Relaxed structures from a DFT study of the I2 stacking fault on (0001) in a random wurtzite Ga0.75In0.25N alloy

They can include metastable forms and reference structures, such as a clean host or a free molecule. Learned potentials proposed many of the starting structures, and made any amorphous part.

The alloy (54 Ga, 18 In and 72 N atoms), relaxed in r2SCAN:
144
Lattice="9.8198 -5.6694 0 0 11.3389 0 1.6366 -0.9449 15.9634" pbc="T T T"
In 8.279 -4.727 0.278
Ga 9.811 -1.838 0.305
Ga 8.152 0.934 0.291
In 3.248 3.732 0.332
Ga 6.56 3.688 0.309
Ga 9.837 3.75 0.311
Ga 1.577 6.638 0.296
In 4.845 6.604 0.312
Ga 6.556 -1.803 0.384
Ga 1.684 0.944 0.364
Ga 4.914 0.917 0.359
Ga 3.24 9.457 0.403
N 9.957 3.861 2.24
N 9.821 -1.851 2.307
N 6.519 -1.752 2.324
N 4.883 0.935 2.333
N 8.06 0.912 2.254
N 1.694 0.974 2.336
N 6.426 3.693 2.282
N 1.742 6.536 2.252
N 8.309 -4.628 2.387
N 4.779 6.49 2.442
N 3.292 9.422 2.379
N 3.264 3.717 2.468
Ga 8.153 -0.918 2.931
Ga 1.66 4.714 2.937
Ga 9.904 -3.738 2.96
Ga 1.691 -0.904 2.971
Ga 4.889 -0.919 2.991
Ga 6.491 1.848 2.972
Ga 3.31 1.854 3.017
In 9.828 1.879 2.96
Ga 4.877 4.649 3.046
In 8.177 4.704 3.027
Ga 3.249 7.538 3.017
In 6.498 7.583 3.041
N 9.858 -3.881 4.894
N 8.043 -0.879 4.876
N 1.744 4.803 4.866
N 4.897 -0.956 4.984
N 1.668 -0.908 4.962
N 3.447 1.796 4.967
N 6.566 1.892 4.966
N 4.96 4.674 5.02
N 3.254 7.57 4.998
N 9.826 2.086 5.092
N 8.194 4.723 5.166
N 6.373 7.453 5.184
Ga 9.86 -5.674 5.642
Ga 3.296 -0.017 5.644
Ga 6.49 0.026 5.63
In 9.805 0.036 5.644
Ga 3.33 5.664 5.57
Ga 1.681 8.579 5.627
In 8.164 -2.859 5.681
In 1.725 2.828 5.674
Ga 4.963 2.813 5.653
Ga 8.144 2.841 5.689
Ga 6.553 5.599 5.743
Ga 4.84 8.539 5.679
N 3.267 5.495 7.505
N 9.868 -5.5 7.602
N 6.509 0.013 7.644
N 3.248 0.064 7.626
N 8.073 2.722 7.629
N 4.897 2.82 7.635
N 1.762 8.591 7.566
N 4.895 -2.663 7.651
N 6.713 5.55 7.714
N 8.193 -2.835 7.816
N 9.684 -0.095 7.756
N 1.635 2.863 7.816
In 4.927 6.604 8.23
Ga 6.566 -1.852 8.292
Ga 3.261 -1.778 8.301
Ga 8.138 0.912 8.324
Ga 1.648 0.993 8.345
Ga 4.871 0.963 8.267
Ga 3.295 3.742 8.344
Ga 6.531 3.676 8.325
In 9.789 3.817 8.303
In 1.645 6.598 8.335
Ga 8.25 -4.714 8.352
Ga 9.816 -1.905 8.419
N 6.67 -1.948 10.231
N 4.763 1.004 10.224
N 8.33 -4.694 10.33
N 3.096 -1.78 10.275
N 1.614 0.989 10.318
N 8.339 1.009 10.275
N 6.538 3.565 10.285
N 3.264 3.782 10.333
N 4.754 6.492 10.332
N 9.881 -1.841 10.363
N 9.794 3.804 10.447
N 1.639 6.627 10.47
Ga 8.281 -2.811 10.918
Ga 3.213 0.07 10.931
In 6.55 0.064 10.936
In 4.855 8.509 10.92
Ga 9.897 -5.667 11.016
Ga 9.841 0.014 11.023
Ga 4.855 2.814 10.976
Ga 8.206 2.807 10.995
Ga 1.643 2.851 10.974
Ga 3.209 5.623 11.044
In 6.555 5.596 10.968
Ga 1.58 8.508 11.014
N 8.329 -2.743 12.854
N 3.315 0.142 12.885
N 10.001 -5.753 12.99
N 9.791 0.01 13.005
N 4.873 2.848 12.975
N 8.172 2.832 12.962
N 1.647 2.861 12.954
N 3.207 5.644 13.005
N 1.524 8.406 12.961
N 4.909 8.366 13.024
N 6.546 0.167 13.053
N 6.417 5.573 13.111
In 8.219 -4.72 13.605
Ga 9.869 -1.858 13.618
Ga 1.722 1.009 13.603
Ga 4.902 0.992 13.633
Ga 6.534 3.703 13.613
Ga 9.804 3.713 13.614
Ga 3.247 3.789 13.617
Ga 1.593 6.583 13.647
In 3.226 -1.856 13.658
In 6.583 -1.866 13.689
Ga 8.195 0.979 13.664
Ga 4.816 6.559 13.662
N 6.668 3.666 15.54
N 9.814 -1.877 15.611
N 4.932 0.779 15.584
N 8.168 0.889 15.631
N 11.41 0.939 15.641
N 1.833 1.052 15.569
N 9.825 3.621 15.589
N 3.172 3.866 15.576
N 4.738 6.703 15.611
N 8.191 -4.557 15.723
N 3.26 -1.87 15.785
N 6.525 -1.903 15.815

The alloy (54 Ga, 18 In and 72 N atoms), relaxed in r2SCAN:
144
Lattice="9.8198 -5.6694 0 0 11.3389 0 -1.6366 -0.9449 15.9621" pbc="T T T"
In 8.301 -4.726 0.273
Ga 8.15 0.941 0.289
Ga 6.556 3.706 0.297
Ga 0.006 3.825 0.302
Ga 1.566 6.62 0.305
In 4.838 6.608 0.313
Ga 0.013 9.407 0.325
Ga 3.225 -1.89 0.399
Ga 6.561 -1.784 0.387
Ga 1.686 0.941 0.37
Ga 4.905 0.936 0.358
In 3.24 3.738 0.353
N 8.05 0.924 2.247
N 6.532 -1.709 2.334
N 1.702 0.956 2.341
N 4.867 0.976 2.334
N 6.418 3.739 2.258
N 0.03 3.8 2.295
N 1.72 6.495 2.262
N 0.129 9.496 2.261
N 8.363 -4.623 2.382
N 3.27 -1.938 2.368
N 4.775 6.516 2.448
N 3.257 3.732 2.492
Ga 4.852 -0.897 2.934
Ga 8.208 -0.914 2.91
Ga 6.488 1.901 2.937
In 6.535 -3.739 2.961
Ga 1.679 -0.924 2.983
Ga 0.123 1.93 2.996
Ga 3.282 1.871 3.045
Ga 1.651 4.692 3.009
Ga 4.869 4.677 3.05
In 8.177 4.715 3.023
In 0.001 7.515 2.997
Ga 3.208 7.513 3.013
N 8.317 -0.876 4.843
N 4.748 -0.874 4.88
N 6.566 2.077 4.913
N 1.619 -0.948 4.979
N 0.19 1.825 4.956
N 3.296 1.887 5.012
N 1.669 4.693 4.992
N 4.933 4.714 5.024
N 3.079 7.456 4.985
N 6.552 -3.892 5.069
N -0.012 7.555 5.143
N 8.208 4.748 5.158
In 6.536 0.045 5.576
Ga 4.902 2.844 5.623
Ga 0.058 5.641 5.611
Ga 3.294 5.61 5.641
In 4.82 -2.852 5.678
In 8.276 -2.841 5.69
Ga 0.036 0.004 5.67
Ga 3.211 0.03 5.652
Ga 1.699 2.833 5.656
Ga 8.203 2.871 5.676
Ga 6.55 5.644 5.712
Ga 1.589 8.542 5.667
N -0.001 5.469 7.534
N -0.012 0.067 7.648
N 4.827 2.728 7.577
N 1.634 2.824 7.636
N 8.293 2.885 7.607
N 3.452 5.562 7.632
N 1.645 8.668 7.64
N 6.412 -0.099 7.705
N 3.237 0.014 7.659
N 6.576 5.815 7.658
N 4.897 -2.835 7.815
N 8.186 -2.815 7.831
In 1.665 6.592 8.215
Ga 3.291 -1.846 8.312
Ga 4.876 0.917 8.297
In 8.19 0.893 8.349
Ga 1.607 0.969 8.279
Ga 3.278 3.687 8.284
In 6.518 3.8 8.338
Ga -0.008 9.546 8.291
Ga 8.19 -4.686 8.355
Ga 6.535 -1.908 8.396
Ga 0.028 3.725 8.363
Ga 4.966 6.629 8.356
N 3.394 -1.945 10.247
N 1.495 1.008 10.231
N 8.159 -4.684 10.327
N 6.602 -1.84 10.349
N 5.072 1.014 10.256
N 3.275 3.573 10.257
N -0.007 3.777 10.342
N 1.486 6.489 10.321
N 5.048 6.647 10.334
N -0.174 9.554 10.269
N 8.186 0.95 10.479
N 6.521 3.802 10.472
Ga 5.006 -2.809 10.922
Ga -0.057 0.067 10.929
In 3.284 0.07 10.935
In 1.582 8.504 10.925
Ga 8.186 -2.818 10.97
Ga 6.565 0.012 11.023
Ga 1.591 2.818 10.969
Ga 4.931 2.807 10.995
Ga 8.132 2.833 11.016
Ga -0.059 5.62 11.042
In 3.281 5.594 10.976
Ga 6.618 5.675 11.021
N 8.192 -2.806 12.95
N 5.056 -2.742 12.861
N 0.045 0.14 12.883
N 6.515 0.01 13.004
N 8.072 2.735 12.962
N 4.895 2.833 12.962
N 1.605 2.851 12.966
N -0.064 5.644 13.002
N 6.725 5.59 12.996
N 1.635 8.365 13.031
N 3.273 0.169 13.054
N 3.145 5.577 13.117
Ga 8.273 -4.659 13.596
Ga 6.598 -1.856 13.62
Ga 8.14 0.912 13.645
Ga 1.628 0.996 13.631
Ga 3.257 3.705 13.615
Ga 6.532 3.713 13.61
Ga -0.024 3.788 13.609
In 4.946 6.622 13.62
In 3.308 -1.863 13.694
Ga 4.92 0.981 13.665
Ga 1.538 6.557 13.667
In -0.051 9.484 13.663
N 3.382 3.672 15.539
N 6.549 -1.874 15.612
N 1.652 0.789 15.583
N 4.892 0.898 15.631
N 8.137 0.934 15.639
N -1.429 1.052 15.557
N 6.556 3.622 15.586
N -0.098 3.862 15.564
N 1.452 6.695 15.615
N 4.924 -4.552 15.747
N 3.245 -1.896 15.826
N -0.025 9.467 15.79

The alloy (54 Ga, 18 In and 72 N atoms), relaxed in r2SCAN:
144
Lattice="9.8198 -5.6694 0 0 11.3389 0 0 1.8898 15.9654" pbc="T T T"
In 8.29 -4.714 0.274
Ga 8.141 0.925 0.291
In 3.247 3.732 0.336
Ga 6.554 3.697 0.297
Ga 0.004 3.829 0.302
Ga 1.588 6.619 0.299
In 4.853 6.607 0.321
Ga 0.011 9.418 0.307
Ga 6.553 -1.796 0.389
Ga 1.674 0.946 0.379
Ga 4.889 0.912 0.361
Ga 3.227 9.447 0.395
N 0.121 9.518 2.236
N 6.514 -1.729 2.329
N 4.829 0.923 2.338
N 8.034 0.893 2.26
N 6.419 3.711 2.264
N 0.033 3.821 2.295
N 1.773 6.497 2.261
N 1.671 0.97 2.36
N 8.345 6.743 2.379
N 3.264 9.396 2.363
N 3.275 3.716 2.468
N 4.818 6.506 2.454
Ga 8.187 -0.947 2.925
Ga 6.442 1.857 2.917
In 0.015 7.513 2.897
Ga 4.844 -0.945 2.977
Ga 3.271 1.866 3.046
Ga 0.092 1.964 3.012
Ga 1.683 4.688 2.99
In 8.171 4.735 2.993
Ga 3.266 7.521 3.023
In 6.541 7.611 3.042
Ga 1.674 10.416 2.972
Ga 4.873 4.662 3.052
N 8.205 -1.071 4.863
N 6.389 1.95 4.866
N 4.739 -1.053 4.964
N 0.057 1.939 4.99
N 3.268 1.872 5.017
N 1.796 4.652 4.952
N 4.934 4.721 5.024
N 3.296 7.529 5.003
N 0.103 7.622 5.002
N 1.631 10.404 4.966
N 8.19 4.919 5.122
N 6.561 7.569 5.18
Ga 3.229 0.013 5.634
In 6.498 -0.047 5.623
Ga 3.316 5.665 5.648
Ga 1.69 8.511 5.601
Ga 0.06 11.41 5.62
Ga 8.229 -2.848 5.651
Ga 1.676 2.832 5.655
Ga 4.854 2.857 5.66
In 8.136 2.869 5.666
In 0.061 5.626 5.7
Ga 6.51 5.691 5.709
Ga 4.908 8.458 5.687
N 1.64 8.34 7.533
N 8.243 -2.667 7.607
N 3.284 0.155 7.613
N 1.625 2.903 7.634
N 6.444 5.568 7.647
N 3.259 5.665 7.632
N 0.143 11.42 7.561
N 4.877 2.848 7.664
N 5.074 8.407 7.671
N 6.553 -0.007 7.772
N 9.816 0.019 7.836
N 8.037 2.741 7.777
In 3.298 9.441 8.244
Ga 6.616 -1.879 8.334
Ga 1.648 1.05 8.283
Ga 4.938 0.978 8.282
Ga 3.242 3.809 8.273
Ga 6.499 3.756 8.341
Ga 4.895 6.531 8.312
Ga 1.656 6.581 8.348
In 8.172 6.65 8.307
In 0.005 9.431 8.34
Ga 8.17 0.924 8.413
Ga 0.02 3.821 8.359
N 5.037 0.883 10.223
N 3.131 3.845 10.228
N 6.695 -1.858 10.316
N 9.8 -1.848 10.327
N 1.469 1.053 10.264
N 6.7 3.848 10.289
N 4.902 6.412 10.277
N 1.626 6.619 10.336
N 3.121 9.331 10.343
N 8.24 0.992 10.361
N 8.163 6.64 10.451
N 0.001 9.463 10.475
In 3.223 0.008 10.927
Ga 6.644 0.021 10.918
Ga 1.582 2.902 10.928
In 4.912 2.895 10.938
Ga 8.26 -2.83 11.015
Ga 8.203 2.849 11.027
Ga 6.568 5.648 10.996
Ga 0.005 5.687 10.972
Ga 3.221 5.655 10.974
Ga 9.77 5.673 11.016
In 4.925 8.437 10.972
Ga 1.572 8.46 11.046
N 6.692 0.091 12.855
N 1.679 2.975 12.882
N 8.363 -2.916 12.989
N 3.271 -0.137 13.031
N 8.153 2.844 13.011
N 9.708 5.57 12.965
N 0.009 5.697 12.951
N 3.238 5.683 12.972
N 6.533 5.668 12.965
N 1.57 8.479 13.007
N 4.906 3 13.057
N 4.783 8.411 13.112
In 6.583 -1.884 13.612
Ga 8.233 0.975 13.62
Ga 0.088 3.844 13.597
Ga 3.262 3.827 13.634
Ga 4.895 6.541 13.613
Ga 1.611 6.623 13.612
Ga 8.167 6.55 13.612
In 1.588 0.983 13.664
In 4.947 0.968 13.694
Ga 9.776 3.745 13.654
Ga 6.554 3.814 13.667
Ga 3.18 9.391 13.663
N 5.024 6.507 15.538
N 8.18 0.953 15.613
N 3.281 3.614 15.587
N 6.519 3.722 15.64
N 0.203 3.89 15.56
N 8.187 6.463 15.588
N 1.54 6.695 15.567
N 3.103 9.528 15.612
N 6.558 -1.717 15.73
N 9.774 3.764 15.656
N 4.88 0.927 15.819
N 1.616 0.967 15.79

The alloy (54 Ga, 18 In and 72 N atoms), relaxed in r2SCAN:
144
Lattice="9.8198 -5.6694 0 0 11.3389 0 -1.6366 0.9449 15.9647" pbc="T T T"
In 8.284 -4.725 0.266
Ga 4.895 0.93 0.348
Ga 8.15 0.943 0.299
In 3.241 3.734 0.332
Ga 6.551 3.699 0.301
Ga 0.001 3.826 0.309
Ga 1.577 6.632 0.3
In 4.844 6.61 0.307
Ga 0.013 9.415 0.313
Ga 6.554 -1.795 0.385
Ga 1.677 0.945 0.364
Ga 3.231 9.456 0.399
N 0.13 9.515 2.246
N 6.515 -1.731 2.327
N 8.052 0.93 2.269
N 1.678 0.967 2.339
N 4.836 0.967 2.316
N 6.402 3.721 2.268
N 0.024 3.805 2.311
N 1.753 6.525 2.257
N 8.326 -4.632 2.371
N 4.789 6.515 2.438
N 3.28 9.422 2.368
N 3.251 3.728 2.465
Ga 8.18 -0.923 2.907
Ga 6.446 1.874 2.935
In 6.528 -3.748 3.019
Ga 1.681 -0.911 2.974
Ga 4.865 -0.885 2.951
Ga 0.081 1.912 2.995
Ga 3.26 1.877 3.04
Ga 1.668 4.718 2.98
Ga 4.847 4.677 3.044
In 8.167 4.703 3.008
In 0.03 7.535 2.979
Ga 3.252 7.542 3.019
N 8.191 -0.948 4.824
N 4.784 -0.839 4.909
N 6.4 1.97 4.899
N 1.774 4.798 4.934
N 1.653 -0.925 4.965
N 0.029 1.734 4.953
N 3.235 1.902 5.015
N 4.887 4.726 5.013
N 3.285 7.59 4.997
N 8.166 4.685 5.143
N 0.155 7.661 5.118
N 6.535 7.395 5.151
Ga 3.269 -1.862 5.584
Ga 4.861 0.987 5.622
In 8.161 1 5.648
Ga 3.294 3.771 5.639
Ga 6.486 3.79 5.622
In 6.488 -1.88 5.683
Ga 1.659 0.915 5.654
In 0.054 3.754 5.653
Ga 1.705 6.604 5.658
Ga 4.847 6.586 5.672
Ga 8.217 6.575 5.685
Ga 0.043 9.531 5.661
N 6.423 3.728 7.546
N 8.295 -4.6 7.635
N 3.421 -1.815 7.555
N 4.963 0.945 7.611
N 3.266 3.72 7.628
N 1.621 6.416 7.613
N 4.728 6.685 7.646
N 0.018 9.642 7.595
N 1.689 0.957 7.655
N 6.564 -1.881 7.821
N 8.205 0.794 7.77
N 0.007 3.756 7.79
Ga 3.345 0.014 8.225
In 1.678 8.466 8.214
Ga 4.926 -2.811 8.33
Ga 0.024 0.107 8.305
Ga 1.64 2.824 8.306
Ga 4.902 2.806 8.263
Ga 3.241 5.567 8.3
In 6.526 5.721 8.3
Ga 8.2 -2.796 8.384
Ga 6.547 -0.004 8.377
In 8.185 2.85 8.352
Ga 0.013 5.601 8.387
N 3.424 -0.083 10.173
N 5.086 2.888 10.229
N 5.034 -2.81 10.317
N 8.164 -2.793 10.349
N -0.152 0.101 10.283
N 6.6 0.053 10.335
N 1.523 2.87 10.257
N 3.27 5.448 10.269
N 1.494 8.366 10.321
N -0.009 5.655 10.365
N 6.532 5.69 10.448
N 8.19 2.853 10.485
Ga 5.017 -0.931 10.912
In 3.314 1.924 10.922
Ga -0.049 1.953 10.942
In 1.609 10.386 10.906
Ga 6.614 -3.777 11.013
Ga 8.181 -0.927 10.987
Ga 6.576 1.902 11.022
Ga 1.592 4.688 10.985
Ga 4.94 4.685 10.976
Ga 8.14 4.732 11.024
Ga -0.059 7.508 11.042
In 3.283 7.466 10.982
N 5.059 -0.851 12.849
N 0.04 2.028 12.892
N 4.898 4.715 12.95
N 6.72 -3.863 12.989
N 8.186 -0.915 12.961
N 6.518 1.898 13.004
N 3.278 2.05 13.043
N 8.073 4.627 12.968
N 1.603 4.736 12.978
N -0.064 7.535 13.004
N 1.644 10.253 13.014
N 3.145 7.461 13.119
In 4.944 -2.828 13.607
Ga 8.267 -2.772 13.599
Ga 6.595 0.035 13.628
Ga 8.141 2.802 13.648
Ga 1.631 2.878 13.624
Ga 3.261 5.588 13.612
Ga 6.529 5.601 13.609
Ga -0.026 5.679 13.615
In -0.041 0.031 13.658
In 3.312 0.021 13.693
Ga 4.921 2.867 13.663
Ga 1.542 8.448 13.662
N 3.387 5.561 15.537
N 6.544 0.018 15.623
N 1.647 2.674 15.575
N 4.889 2.784 15.633
N 8.136 2.826 15.644
N -1.44 2.944 15.562
N 6.549 5.51 15.586
N -0.103 5.757 15.572
N 1.46 8.593 15.61
N 4.919 -2.66 15.725
N -0.021 0.02 15.786
N 3.246 -0.008 15.818

The alloy (54 Ga, 18 In and 72 N atoms), relaxed in r2SCAN:
144
Lattice="9.8198 -5.6694 0 0 11.3389 0 0 -1.8898 15.9639" pbc="T T T"
In 8.289 -4.733 0.261
Ga 4.894 0.928 0.349
Ga 8.144 0.944 0.3
In 3.24 3.734 0.343
Ga 6.553 3.701 0.302
Ga 0.005 3.824 0.314
Ga 1.583 6.63 0.3
In 4.846 6.608 0.308
Ga 0.011 9.42 0.309
Ga 3.231 -1.883 0.395
Ga 6.552 -1.792 0.384
Ga 1.676 0.942 0.366
N 0.126 9.527 2.239
N 6.515 -1.725 2.327
N 8.039 0.934 2.272
N 1.676 0.96 2.337
N 4.834 0.961 2.319
N 6.406 3.726 2.27
N 0.03 3.802 2.32
N 1.767 6.528 2.259
N 8.336 -4.655 2.362
N 3.282 -1.918 2.364
N 4.8 6.512 2.438
N 3.25 3.729 2.48
Ga 8.183 -0.921 2.902
Ga 6.429 1.886 2.945
In 0.03 7.541 2.939
In 6.549 -3.748 2.989
Ga 1.682 -0.919 2.977
Ga 4.86 -0.891 2.964
Ga 0.078 1.898 2.995
Ga 3.255 1.869 3.033
Ga 1.672 4.73 2.998
Ga 4.854 4.675 3.048
In 8.169 4.693 3.044
Ga 3.273 7.548 3.02
N 8.207 -0.94 4.818
N 4.776 -0.855 4.933
N 6.355 1.996 4.918
N 1.657 -0.94 4.967
N 0.015 1.708 4.952
N 3.218 1.884 4.996
N 4.887 4.726 5.018
N 1.78 4.837 4.969
N 3.341 7.6 4.998
N 6.588 -3.935 5.106
N 0.144 7.674 5.062
N 8.17 4.655 5.189
Ga 3.259 -1.873 5.632
Ga 1.647 0.9 5.646
Ga 4.835 0.971 5.633
In 8.143 1.03 5.581
In 0.066 3.734 5.627
Ga 3.288 3.745 5.614
Ga 4.927 6.59 5.646
Ga 1.717 6.695 5.631
Ga 8.214 -4.792 5.717
In 6.51 -1.882 5.666
Ga 6.465 3.806 5.688
Ga 0.066 9.506 5.687
N 3.323 -1.878 7.64
N 1.647 0.915 7.626
N 4.904 0.893 7.621
N 3.246 3.585 7.581
N 5.037 6.685 7.61
N 1.645 6.784 7.57
N 0.118 9.573 7.633
N 8.22 -4.722 7.691
N 8.053 0.913 7.683
N 6.369 3.86 7.652
N 6.592 -1.878 7.804
N 0.028 3.622 7.757
In 3.299 5.616 8.226
Ga 4.954 -2.827 8.281
Ga 3.261 -0.003 8.258
Ga 6.522 -0.005 8.347
Ga 0.031 0.053 8.323
Ga 1.654 2.739 8.341
Ga 4.872 2.744 8.286
In 8.167 2.923 8.341
Ga 6.583 5.714 8.304
Ga 1.66 8.595 8.286
Ga 8.2 -2.862 8.376
In 0.009 5.663 8.368
N 5.031 -2.921 10.223
N 3.143 0.047 10.216
N 9.805 -5.616 10.302
N 8.244 -2.794 10.336
N 6.701 0.064 10.296
N 4.905 2.624 10.259
N 1.628 2.807 10.331
N 3.124 5.521 10.33
N 6.687 5.71 10.295
N 1.474 8.598 10.268
N 8.166 2.87 10.478
N 0.004 5.677 10.499
Ga 6.65 -3.758 10.917
Ga 1.582 -0.881 10.916
In 4.919 -0.905 10.932
In 3.221 7.538 10.921
Ga 8.206 -0.94 11.031
Ga 0.004 1.904 10.979
Ga 3.227 1.858 10.969
Ga 6.57 1.866 10.997
Ga 9.77 1.891 11.027
In 4.933 4.644 10.97
Ga 1.574 4.656 11.04
Ga 8.26 4.745 11.007
N 6.698 -3.688 12.854
N 1.677 -0.805 12.872
N 8.154 -0.941 13.013
N 9.71 1.789 12.97
N 0.008 1.918 12.955
N 3.24 1.901 12.968
N 6.531 1.887 12.963
N 8.363 4.649 12.984
N 1.573 4.692 13.004
N 3.273 7.415 13.025
N 4.907 -0.783 13.051
N 4.786 4.628 13.111
Ga 8.235 -2.804 13.631
Ga 3.263 0.046 13.626
Ga 0.088 0.064 13.597
Ga 1.613 2.839 13.615
Ga 4.894 2.756 13.613
Ga 8.166 2.77 13.604
In 6.584 5.676 13.612
In 4.946 -2.815 13.688
Ga 6.554 0.033 13.663
Ga 9.779 -0.037 13.65
Ga 3.179 5.608 13.66
In 1.592 8.54 13.655
N 5.019 2.725 15.539
N 8.184 -2.818 15.627
N 3.28 -0.159 15.578
N 6.523 -0.05 15.634
N 0.199 0.109 15.56
N 8.185 2.674 15.577
N 1.535 2.92 15.573
N 3.099 5.756 15.608
N 6.56 -5.495 15.731
N 9.774 -0.01 15.65
N 4.882 -2.843 15.814
N 1.616 8.524 15.781

The alloy (54 Ga, 18 In and 72 N atoms), relaxed in r2SCAN:
144
Lattice="9.8198 -5.6694 0 0 11.3389 0 1.6366 0.9449 15.9632" pbc="T T T"
In 8.288 -4.729 0.262
Ga 9.824 -1.844 0.313
Ga 4.897 0.931 0.347
Ga 8.149 0.943 0.298
In 3.24 3.734 0.332
Ga 6.554 3.696 0.299
Ga 9.83 3.744 0.312
Ga 1.581 6.63 0.299
In 4.842 6.606 0.308
Ga 6.554 -1.791 0.385
Ga 1.675 0.947 0.371
Ga 3.231 9.455 0.401
N 9.939 3.842 2.241
N 9.846 -1.866 2.316
N 6.517 -1.724 2.332
N 8.048 0.932 2.265
N 1.67 0.971 2.347
N 4.839 0.968 2.317
N 6.41 3.711 2.264
N 1.764 6.52 2.254
N 4.788 6.499 2.44
N 8.327 6.697 2.367
N 3.276 9.419 2.375
N 3.252 3.726 2.462
Ga 8.188 -0.913 2.906
Ga 9.886 -3.758 3.007
Ga 4.86 -0.882 2.952
Ga 3.263 1.878 3.035
Ga 6.448 1.872 2.951
In 9.854 1.855 2.959
Ga 1.674 4.717 2.985
Ga 4.86 4.654 3.04
In 8.162 4.699 3.022
Ga 3.26 7.535 3.031
In 6.526 7.588 2.99
Ga 1.664 10.426 2.967
N 8.215 -0.921 4.823
N 4.771 -0.835 4.914
N 6.402 1.962 4.926
N 1.786 4.803 4.939
N 9.808 -3.934 4.976
N 3.237 1.905 5.002
N 4.915 4.676 5.005
N 3.314 7.586 5.021
N 1.611 10.419 4.953
N 9.995 1.966 5.081
N 6.519 7.403 5.114
N 8.16 4.676 5.158
In 6.506 -1.87 5.627
Ga 1.651 0.932 5.621
Ga 4.85 0.984 5.639
Ga 3.298 3.77 5.639
Ga 4.881 6.521 5.646
Ga 3.228 9.499 5.567
In 9.883 -1.908 5.66
In 8.182 1.02 5.667
Ga 6.508 3.769 5.686
Ga 9.848 3.812 5.656
Ga 1.728 6.615 5.668
Ga 8.159 6.566 5.706
N 3.265 9.62 7.517
N 4.957 0.957 7.644
N 1.732 1.054 7.582
N 3.276 3.743 7.622
N 9.721 3.748 7.579
N 1.672 6.446 7.625
N 4.876 6.41 7.608
N 6.539 3.718 7.659
N 8.033 6.706 7.674
N 9.847 -1.888 7.803
N 6.688 -1.797 7.759
N 8.23 0.958 7.804
In 4.91 8.452 8.227
Ga 6.596 0.04 8.332
Ga 3.284 0.085 8.256
Ga 4.891 2.832 8.27
Ga 8.188 2.844 8.318
Ga 1.673 2.864 8.33
Ga 3.272 5.569 8.322
Ga 6.517 5.585 8.293
In 9.813 5.727 8.335
In 1.643 8.472 8.319
Ga 8.223 -2.801 8.382
Ga 9.852 -0.009 8.369
N 3.112 0.091 10.244
N 4.776 2.886 10.224
N 6.675 -0.054 10.267
N 9.892 0.054 10.329
N 1.629 2.874 10.308
N 8.359 2.917 10.271
N 6.542 5.467 10.266
N 3.25 5.646 10.315
N 4.752 8.365 10.332
N 8.324 -2.796 10.357
N 9.811 5.702 10.471
N 1.643 8.511 10.459
In 4.861 -0.955 10.921
Ga 8.295 -0.91 10.931
Ga 3.224 1.945 10.92
In 6.571 1.966 10.936
Ga 9.904 -3.766 11.021
Ga 9.85 1.905 11.023
Ga 1.64 4.733 10.976
Ga 4.856 4.701 10.961
Ga 8.212 4.711 10.995
Ga 3.204 7.493 11.031
In 6.555 7.485 10.983
Ga 1.594 10.391 11.012
N 8.341 -0.845 12.865
N 3.317 2.025 12.875
N 10.005 -3.858 12.995
N 4.911 -1.084 13.026
N 9.795 1.899 13.004
N 4.875 4.74 12.962
N 8.172 4.726 12.96
N 1.645 4.751 12.952
N 3.208 7.529 12.996
N 1.532 10.292 12.959
N 6.549 2.063 13.054
N 6.42 7.466 13.121
In 8.222 -2.825 13.61
Ga 9.877 0.036 13.631
Ga 1.729 2.898 13.598
Ga 4.9 2.883 13.623
Ga 6.532 5.593 13.611
Ga 9.809 5.603 13.605
Ga 3.248 5.677 13.61
Ga 1.598 8.47 13.647
In 3.228 0.034 13.663
In 6.584 0.028 13.686
Ga 8.197 2.872 13.663
Ga 4.813 8.447 13.661
N 6.659 5.558 15.535
N 9.822 0.017 15.625
N 4.916 2.674 15.575
N 8.164 2.783 15.63
N 11.413 2.824 15.643
N 1.836 2.945 15.561
N 9.824 5.508 15.579
N 3.171 5.755 15.567
N 4.733 8.592 15.608
N 8.193 -2.661 15.732
N 3.251 0.022 15.79
N 6.519 -0.008 15.817
